Relaxed structures: amorphous W13Te87 oxide

A learned potential made each cell by melting and quenching, and DFT then relaxed it at 0 K.

A cell of the glass, with its volume free (O68Te28W4), relaxed in r2SCAN+rVV10:
100
Lattice="11.6343 0 0 0 11.6343 0 0 0 11.6343" pbc="T T T"
Te 3.139 9.133 0.006
O 9.254 2.525 0.081
O 10.601 4.898 0.119
Te 6.452 5.542 0.421
Te 7.316 2.328 0.497
O 1.948 4.901 0.51
O 4.608 5.075 0.576
O 3.013 7.333 0.555
O 11.479 7.272 0.553
O 0.311 2.635 0.662
Te 8.309 9.693 0.789
O 5.057 2.325 0.892
Te 11.471 8.957 1.391
O 7.147 3.936 1.487
Te 0.213 4.329 1.497
O 9.152 10.934 1.958
O 9.52 8.361 2.084
O 7.533 1.454 2.181
O 2.753 10.204 2.171
O 2.985 1.444 2.413
Te 1.262 0.681 2.736
O 10.165 3.624 2.671
Te 8.712 6.653 2.72
Te 3.473 5.862 3.046
O 5.506 6.099 2.971
O 10.583 6.277 3.043
O 0.775 8.124 3.02
O 3.465 3.987 3.237
O 7.372 7.981 3.273
O 4.713 8.703 3.283
O 10.274 0.971 3.445
Te 8.427 0.335 3.498
O 0.784 2.317 3.632
Te 4.315 2.32 3.624
O 1.474 5.588 3.931
Te 3.075 9.752 3.946
Te 10.533 2.732 4.259
Te 5.729 7.466 4.349
O 4.386 11.197 4.252
O 1.611 11.354 4.305
W 0.276 6.858 4.363
O 8.373 5.829 4.546
O 8.539 2.229 4.622
O 3.818 6.564 4.757
O 5.999 3.893 4.998
O 6.396 1.123 5.06
O 10.191 7.837 5.153
O 6.728 10.092 5.241
O 3.545 2.096 5.254
O 9.338 10.703 5.252
O 11.032 5.496 5.537
O 1.128 7.745 5.69
W 7.052 2.799 5.827
Te 5.385 11.234 5.905
Te 9.336 6.413 6.084
O 4.327 9.422 6.244
O 7.852 7.952 6.314
W 8.384 9.717 6.411
O 8.369 3.846 6.714
Te 1.726 2.56 7.001
Te 0.202 9.548 7.145
O 6.242 2.387 7.374
O 2.605 4.207 7.539
O 9.81 9.312 7.56
O 2.138 9.775 7.599
O 3.023 7.162 7.693
O 7.547 10.677 7.662
Te 1.345 6.341 7.815
O 3.277 1.8 7.951
W 3.762 8.99 7.998
O 5.395 7.9 8.067
O 6.995 5.666 8.202
O 0.278 7.983 8.249
O 0.563 2.342 8.381
Te 4.307 3.308 8.571
O 0.041 10.877 8.591
O 4.614 10.46 8.694
Te 7.935 4.134 8.774
O 9.571 1.36 9.122
O 9.549 4.975 9.25
Te 6.846 7.524 9.17
Te 10.036 11.193 9.586
O 1.31 5.942 9.66
O 5.105 1.898 9.752
O 3.187 8.556 9.811
Te 6.284 11.103 9.867
O 3.305 3.544 10.224
O 6.426 9.269 10.299
Te 10.747 2.393 10.538
O 5.76 6.726 10.472
O 6.904 4.298 10.636
Te 10.354 6.497 10.665
O 11.099 0.498 10.928
Te 3.113 5.681 10.919
O 7.868 11.237 11.234
Te 3.959 1.56 11.277
O 8.645 6.867 11.273
O 5.016 11.468 11.295
O 9.952 9.513 11.456
O 1.287 9.453 11.596

A cell of the glass, with its volume free (O68Te28W4), relaxed in r2SCAN+rVV10:
100
Lattice="11.5198 0 0 0 11.5198 0 0 0 11.5198" pbc="T T T"
O 8.901 5.019 0.138
Te 10.39 6.395 0.159
O 7.751 2.651 0.373
O 0.525 7.618 0.509
O 7.35 7.671 0.733
O 10.631 10.418 0.701
Te 10.966 0.936 0.841
O 3.913 4.306 0.84
Te 5.441 5.558 0.827
Te 7.295 0.772 0.888
Te 2.262 6.921 1.139
O 7.463 10.147 1.08
O 3.569 11.306 1.086
O 2.904 8.634 1.378
O 9.157 0.83 1.523
Te 3.618 2.508 1.55
O 11.206 2.803 1.891
O 10.713 5.73 1.883
O 0.318 0.307 2.408
O 5.24 2.146 2.451
O 3.999 6.472 2.485
Te 7.394 8.536 2.522
Te 2.715 10.38 2.508
O 9.236 8.551 2.562
Te 9.988 3.76 2.925
O 1.533 6.531 3.036
O 7.626 6.55 3.291
O 0.288 8.777 3.26
O 4.454 10.334 3.426
O 2.662 0.739 3.475
O 3.427 3.523 3.486
O 6.137 4.337 3.596
Te 10.496 10.064 3.621
Te 11.288 6.771 3.873
O 7.182 1.507 4.13
O 9.83 2.147 4.108
O 11.233 4.6 4.077
Te 0.979 1.294 4.194
Te 5.022 2.878 4.322
Te 3.436 6.517 4.292
O 3.172 8.366 4.439
O 5.325 6.951 4.744
Te 6.801 5.73 4.774
O 0.278 11.157 4.827
O 7.378 9.575 4.851
O 10.067 8.965 5.172
W 8.421 1.72 5.337
Te 4.407 9.8 5.298
O 0.906 6.918 5.463
O 8.195 3.653 5.586
O 9.066 0.029 5.687
O 4.77 4.422 5.763
O 4.65 0.297 5.871
O 1.9 1.542 5.946
O 2.706 10.315 5.973
O 9.935 5.762 6.224
Te 8.534 9.497 6.287
O 9.889 2.453 6.793
O 7.469 7.679 6.809
O 7.205 1.43 6.905
Te 3.125 0.522 7.011
Te 3.306 4.251 7.092
W 9.319 4.371 7.091
Te 0.579 6.979 7.403
O 3.837 2.472 7.481
O 2.467 7.417 7.58
O 11.309 8.557 7.796
O 7.857 4.963 7.928
Te 10.412 0.918 8.1
Te 6.456 6.762 8.109
O 5.01 8.275 8.256
O 7.558 10.593 8.252
O 4.39 4.955 8.42
O 10.438 4.339 8.527
O 5.179 0.293 8.633
W 6.898 0.694 8.588
O 0.285 2.027 8.725
O 1.729 4.277 8.77
O 2.604 9.847 8.886
O 8.855 1.497 9.01
O 6.382 2.556 9.267
Te 3.408 8.149 9.27
O 7.358 7.246 9.659
O 10.784 11.364 9.782
W 0.501 3.58 9.878
Te 4.788 3.233 9.964
O 9.175 9.048 10.447
Te 8.57 3.573 10.458
O 7.222 0.232 10.601
Te 11.181 9.698 10.574
Te 3.171 10.992 10.552
O 5.974 4.583 10.718
O 4.299 9.484 10.677
O 10.332 2.905 10.789
O 0.132 5.263 10.767
Te 7.35 9.047 10.805
O 1.536 2.787 11.039
O 1.462 10.526 11.254
O 4.492 6.771 11.376
O 4.813 1.976 11.501

A cell of the glass, with its volume free (O68Te28W4), relaxed in r2SCAN+rVV10:
100
Lattice="11.4478 0 0 0 11.4478 0 0 0 11.4478" pbc="T T T"
O 9.415 7.147 0.083
O 9.7 9.6 0.173
Te 4.431 3.037 0.4
O 6.356 8.42 0.369
Te 10.59 11.388 0.478
O 1.242 7.749 0.662
O 5.862 1.427 0.785
Te 5.536 6.669 0.773
O 1.038 1.242 0.864
Te 0.115 3.818 0.907
O 3.438 11.351 0.896
O 5.223 4.481 1.335
O 0.615 10.328 1.53
O 10.058 4.823 1.576
O 7.218 6.162 1.552
Te 8.952 8.51 1.578
O 8.214 1.879 1.895
W 2.143 0.304 1.984
O 1.212 5.361 2.015
Te 2.309 6.899 2.065
W 6.636 1.224 2.437
O 6.693 10.708 2.4
O 10.342 7.487 2.53
O 4.79 8.611 2.848
O 9.711 9.947 2.762
Te 7.195 4.672 2.95
O 2.805 1.69 3.072
O 5.808 2.641 3.146
Te 10.459 5.753 3.333
O 2.244 10.466 3.313
O 1.434 7.706 3.444
O 0.078 0.441 3.492
Te 0.11 9.929 3.489
O 4.978 0.313 3.597
O 5.901 5.829 3.786
O 8.607 5.766 3.771
W 5.642 9.816 3.761
O 10.601 3.206 3.871
O 3.251 5.429 4.203
O 7.631 0.994 4.326
Te 1.854 3.794 4.437
O 6.971 9.022 4.576
Te 3.713 1.089 4.901
Te 10.752 1.706 4.943
O 7.185 3.787 5.041
O 3.482 3.063 5.17
Te 4.792 5.395 5.309
O 4.45 9.96 5.267
O 1.12 2.167 5.364
O 10.593 6.732 5.411
Te 7.211 2.07 5.783
Te 2.982 8.606 5.8
O 5.351 1.56 5.938
O 1.326 4.801 6
O 4.58 7.11 5.987
O 10.428 10.11 5.958
O 1.673 10.167 5.99
Te 8.563 8.436 6.409
O 10.119 2.821 6.798
Te 0.182 6.146 6.829
O 7.344 7.068 6.901
O 1.451 7.511 6.897
O 7.637 9.874 7.296
Te 0.261 10.201 7.294
O 0.367 0.64 7.483
O 3.325 0.685 7.64
O 3.484 9.017 7.611
O 9.763 8.118 7.95
O 9.204 0.451 7.97
Te 4.773 10.544 8.005
O 6.559 4.916 8.247
Te 10.338 1.978 8.447
O 3.898 4.562 8.457
Te 5.364 3.392 8.648
Te 6.215 6.808 8.601
O 6.487 0.418 8.798
O 1.656 2.826 8.885
Te 8.017 10.839 9.056
O 8.595 2.807 9.173
Te 2.441 1.099 9.28
O 9.719 5.487 9.263
O 5.747 9.291 9.359
Te 2.08 4.737 9.472
O 7.783 7.436 9.475
W 9.661 7.13 9.719
O 0.043 7.583 9.731
O 3.842 10.753 9.67
O 4.018 2.034 9.85
O 2.71 6.717 9.944
O 11.23 11.223 10.225
Te 1.831 8.289 10.379
O 5.807 3.501 10.498
O 5.731 6.113 10.456
O 0.433 4.727 10.748
O 8.458 0.7 10.81
Te 8.34 2.579 11.072
O 3.019 4.303 11.068
Te 5.135 9.854 11.159
O 10.233 2.662 11.39
O 3.723 8.64 11.409

A cell of the glass, with its volume free (O66Te27W4), relaxed in r2SCAN+rVV10:
97
Lattice="11.4623 0 0 0 11.4623 0 0 0 11.4623" pbc="T T T"
O 7.324 4.653 0.282
Te 10.412 6.117 0.434
Te 0.819 10.951 0.395
O 0.523 8.884 0.454
O 10.388 11.429 0.514
Te 3.223 1.937 0.578
O 7.717 11.025 0.611
O 5.992 7.399 0.68
O 3.012 10.407 0.731
O 8.616 2.13 0.837
O 1.45 1.42 0.905
O 3.015 3.794 1.063
O 9.375 7.778 1.241
W 8.887 0.498 1.498
O 0.493 6.478 1.548
O 9.678 5.022 1.765
O 5.891 3.209 1.919
Te 1.177 8.261 2.101
Te 7.778 4.146 2.162
O 4.579 5.899 2.272
O 0.894 10.561 2.294
O 3.746 1.552 2.447
W 5.832 7.182 2.453
O 7.27 5.935 2.554
O 4.587 8.683 2.589
Te 2.589 4.846 2.658
O 10.384 1.105 2.892
O 7.181 8.535 2.941
O 9.313 10.153 2.859
O 1.048 3.63 2.993
Te 9.153 8.253 3.013
O 7.741 0.798 3.124
O 11.283 8.328 3.388
Te 5.085 2.493 3.482
O 5.506 11.021 3.495
O 3.735 3.866 3.878
Te 3.952 9.829 3.966
Te 11.167 11.349 4.029
O 6.639 3.865 4.22
O 1.373 0.931 4.288
Te 7.217 10.858 4.292
Te 11.458 4.517 4.359
O 1.498 5.59 4.583
O 5.639 6.784 4.59
O 3.191 8.082 4.701
O 8.427 5.674 5.017
O 5.216 9.351 5.401
O 10.113 0.749 5.589
O 6.838 0.574 5.738
Te 1.934 1.994 5.741
O 0.36 3.167 5.67
O 4.056 0.542 5.824
O 8.748 3.218 5.912
Te 7.278 4.421 5.902
Te 4.613 7.548 5.93
O 10.71 6.651 5.972
Te 8.884 7.254 6.183
Te 0.754 7.974 6.359
O 10.873 9.365 6.506
O 5.705 2.718 6.659
O 2.263 9.502 6.914
W 5.338 0.997 6.979
Te 9.186 1.567 7.02
O 1.298 0.903 7.072
O 6.581 7.267 7.188
O 2.159 6.469 7.478
O 8.687 5.971 7.62
O 5.626 10.638 7.804
O 8.841 8.481 7.889
O 10.478 2.44 8.029
O 0.172 7.795 8.238
O 4.126 1.472 8.325
Te 2.278 10.758 8.284
O 9.372 11.142 8.393
W 10.265 9.589 8.503
O 0.433 4.714 8.644
O 6.82 1.212 8.694
Te 3.759 3.358 8.941
Te 7.328 6.823 8.872
O 0.527 10.456 8.882
O 6.848 4.874 9.051
Te 1.41 6.37 9.164
Te 6.652 10.938 9.39
O 5.316 7.059 9.504
O 2.989 9.328 9.587
O 3.185 5.309 9.748
Te 11.122 3.388 9.845
O 2.407 2.676 10.038
O 9.311 4.103 9.969
O 10.015 9.046 10.12
O 5.119 3.324 10.246
Te 7.397 3.482 10.238
O 5.08 11.193 10.418
Te 4.566 6.107 10.988
Te 4.142 9.414 11.099
O 0.123 4.601 11.3
O 3.283 7.429 11.429

A cell of the glass, with its volume free (O69Te27W5), relaxed in r2SCAN+rVV10:
101
Lattice="11.5379 0 0 0 11.5379 0 0 0 11.5379" pbc="T T T"
O 5.549 4.008 0.012
O 3.207 5.167 0.155
O 3.21 0.483 0.284
Te 9.939 2.292 0.299
O 0.761 6.778 0.436
Te 9.512 8.539 0.42
O 10.89 0.278 0.661
O 7.379 11.35 0.8
O 8.02 2.899 1.034
Te 1.477 5.162 0.98
O 7.628 5.46 1.092
O 7.54 8.624 1.216
O 2.206 9.664 1.341
O 5.012 9.929 1.32
Te 4.744 5.144 1.393
Te 3.45 11.044 1.835
O 9.85 9.62 2.046
Te 6.795 10.104 2.086
O 3.807 3.672 2.221
O 9.795 6.93 2.178
O 5.068 1.136 2.274
O 2.587 6.179 2.448
Te 11.114 11.049 2.352
Te 8.052 4.076 2.566
O 6.167 4.074 2.74
O 9.732 0.736 2.879
O 5.587 7.198 3.172
O 0.594 8.09 3.151
Te 4.743 2.474 3.479
Te 2.451 7.719 3.618
O 7.774 2.395 3.763
Te 10.427 7.444 3.803
O 2.774 1.974 3.857
O 11.088 5.63 4.121
O 7.533 8.657 4.49
O 10.722 10.233 4.499
O 7.515 5.84 4.594
Te 9.057 1.298 4.657
W 6.283 7.084 4.77
O 7.884 11.418 4.849
O 0.668 3.306 4.893
O 4.878 8.904 5.034
O 2.359 9.916 5.011
O 4.523 0.264 5.123
O 0.766 0.719 5.179
O 2.102 6.835 5.174
Te 2.042 2.193 5.583
O 4.94 6.077 5.666
O 9.943 3.895 5.835
O 3.047 4.118 5.776
W 3.984 10.269 5.786
Te 0.054 4.929 5.854
Te 0.147 10.643 6.025
Te 7.72 9.521 6.2
O 5.498 3.482 6.347
O 9.428 8.826 6.599
O 8.076 2.495 6.725
O 6.827 7.772 6.667
O 10.185 0.089 6.765
O 9.846 6.111 6.818
O 0.268 7.541 6.938
Te 8.52 4.45 7.045
W 4.205 4.862 6.967
Te 6.219 1.866 7.101
O 5.263 10.127 7.319
O 2.875 10.557 7.419
Te 2.146 7.823 7.589
O 2.913 6.069 7.695
O 4.442 1.243 7.972
O 0.349 3.714 8.011
O 5.687 5.595 8.1
Te 10.181 7.518 8.112
O 3.733 3.751 8.41
Te 9.919 0.985 8.575
O 9.324 3.905 8.636
O 8.353 11.356 8.686
O 6.268 2.782 8.777
O 8.227 6.699 8.78
Te 6.397 7.205 8.811
O 3.826 8.433 8.946
Te 4.131 10.301 8.903
O 11.389 11.411 9.097
O 1.204 7.778 9.244
O 2.382 1.416 9.323
O 10.847 6.009 9.281
Te 4.334 2.291 9.55
W 11.156 4.237 9.558
O 6.488 9.724 9.986
O 2.062 10.235 9.986
O 6.068 0.723 10.211
O 11.177 2.285 10.219
W 7.433 11.148 10.41
Te 1.297 0.413 10.486
O 8.88 1.313 10.576
O 6.36 6.352 10.599
O 1.065 4.471 10.654
O 9.037 9.959 10.834
Te 7.28 4.674 10.945
O 9.851 4.144 11.098
Te 1.707 8.452 11.123
O 11.514 9.141 11.372

A cell of the glass, with its volume free (O68Te28W4), relaxed in r2SCAN+rVV10:
100
Lattice="11.7343 0 0 0 11.7343 0 0 0 11.7343" pbc="T T T"
O 8.34 0.646 0.027
O 4.296 7.136 0.081
O 1.063 9.696 0.052
O 6.038 11.061 0.078
O 11.094 1.741 0.692
W 4.238 11.078 0.736
O 2.758 4.987 1.145
O 10.061 7.315 1.336
O 2.488 11.5 1.449
O 4.33 9.601 1.625
O 4.614 0.938 1.757
Te 5.739 2.436 1.809
Te 3.703 6.557 1.752
O 11.165 4.669 1.931
O 7.602 9.789 1.923
Te 1.541 9.941 1.977
Te 9.225 2.069 2.08
O 7.176 1.354 2.231
O 5.263 5.583 2.215
O 1.066 7.185 2.189
O 11.689 10.892 2.215
W 11.193 6.463 2.379
Te 0.734 3.145 2.694
O 9.346 0.324 2.832
Te 8.389 8.484 3.124
O 10.872 2.345 3.347
O 5.247 2.956 3.541
O 9.952 9.509 3.495
O 8.38 3.108 3.57
O 2.228 10.469 3.938
O 1.821 2.252 4.043
O 0.953 4.582 4.021
O 3.48 4.884 4
O 10.604 6.845 4.02
Te 10.7 11.197 4.058
Te 5.365 4.943 4.231
O 7.378 8.961 4.604
O 4.923 7.023 4.706
O 5.083 11.281 4.814
Te 7.251 11.42 4.905
O 9.562 4.721 5.049
Te 1.738 8.882 5.227
Te 2.269 3.842 5.309
O 7.268 1.512 5.438
Te 8.861 2.903 5.381
O 9.229 11.326 5.398
Te 3.368 11.688 5.363
O 0.119 9.753 5.495
O 4.846 4.09 6.075
O 7.481 3.912 6.175
Te 10.778 5.573 6.194
O 2.093 5.7 6.181
Te 5.525 7.985 6.204
O 3.081 9.948 6.191
O 0.367 3.518 6.283
O 6.627 6.456 6.651
O 7.056 10.9 6.8
O 9.543 6.882 6.975
O 1.475 8.098 7.067
O 4.045 0.629 7.191
Te 6 3.02 7.151
O 4.141 7.358 7.379
O 1.638 1.8 7.741
O 10.194 4.323 7.674
Te 2.367 6.606 7.829
Te 11.518 2.677 7.892
Te 10.557 8.323 8.045
Te 8.577 11.235 7.969
O 8.91 9.283 8.195
O 0.218 6.235 8.325
O 7.994 1.722 8.356
O 6.399 4.407 8.445
Te 7.226 6.277 8.489
O 2.244 10.919 8.537
O 4.314 2.967 8.631
O 6.486 8.127 8.558
Te 2.991 0.943 8.75
O 0.457 3.729 9.323
O 11.584 9.766 9.37
O 7.573 11.205 9.567
O 10.155 7.392 9.677
O 2.263 8.391 9.654
O 10.027 1.145 9.841
Te 10.996 5.519 9.814
O 5.862 6.244 9.965
W 1.529 9.945 10.003
O 3.155 4.888 10.102
W 7.997 1.734 10.222
Te 5.279 8.049 10.237
Te 4.872 3.66 10.31
O 0.942 0.325 10.456
O 6.154 1.95 10.453
O 8.489 3.311 10.733
O 3.463 10.665 10.888
O 0.744 5.803 11.001
Te 10.972 0.282 11.271
O 3.561 2.696 11.328
Te 1.934 4.145 11.322
O 6.777 8.526 11.295
Te 7.745 10.257 11.705
